Relaxed point defects in SrCoO3 (Pm-3m)

Each is one defect in a periodic cell, named by the atoms that it adds and removes. Nearby atoms may have rearranged, and its site needn't be the most stable one. Unless it was free, the lattice is the bulk crystal's, which may come from another functional.

One O vacancy (Co12O35Sr12, net moment 33 μB), relaxed in r2SCAN:
59
Lattice="3.7939 7.5878 3.7939 3.7939 3.7939 -7.5878 -7.5878 3.7939 3.7939" pbc="T T T"
Sr 1.897 5.691 -5.691
Co 0.008 3.794 -3.778
O 2.014 3.854 -3.816
O -0.128 5.692 -3.77
O 3.826 5.788 -3.838
Co 0.115 7.592 -3.78
O 1.971 7.615 -3.788
Co 3.832 7.63 -3.812
O 3.794 9.485 -3.794
O -3.666 7.621 -2.047
O -0.164 7.58 -2.025
O 0 3.794 -1.897
Sr -1.941 5.603 -1.87
Sr 1.94 5.734 -1.878
O 3.843 7.61 -1.89
Sr 1.916 9.446 -1.863
Sr 5.733 9.459 -1.903
Sr -1.924 9.584 -1.889
O 0 11.382 -1.897
O 3.831 11.319 -1.805
O -0.068 5.758 -0.065
O -0.061 9.389 -0.054
O -1.89 11.467 -0.059
O 0.128 1.896 -0.024
O -2.014 3.734 0.022
Co -0.008 3.793 -0.016
O 1.937 3.931 0.012
O -3.794 5.691 0
Co -3.777 7.619 0.008
O -2 7.603 0.002
Co -0.046 7.582 -0.006
O 1.897 7.588 0
Co 3.84 7.594 0.006
O 1.857 11.245 -0.012
Co 0.002 11.373 -0.033
O 0.179 13.318 0.005
O 3.862 9.418 0.065
O -0.037 3.856 1.805
O -0.011 11.316 1.813
Sr -1.939 5.717 1.903
Sr 1.878 5.729 1.863
Sr -5.647 5.779 1.87
O -0.049 7.566 1.89
Sr 1.854 9.441 1.878
Sr -1.897 9.485 1.897
O -3.922 3.761 2.047
O 3.958 7.595 2.025
O -3.783 7.654 1.981
O -3.973 5.651 3.789
Co -0.038 7.546 3.812
Co -3.796 7.597 3.827
O 1.823 7.561 3.788
Co 3.679 7.584 3.78
O -0.032 9.387 3.838
O -3.732 9.581 3.847
O -1.793 11.367 3.792
Co -0.017 11.351 3.785
O -1.904 7.502 3.853
Sr -1.87 9.386 5.682
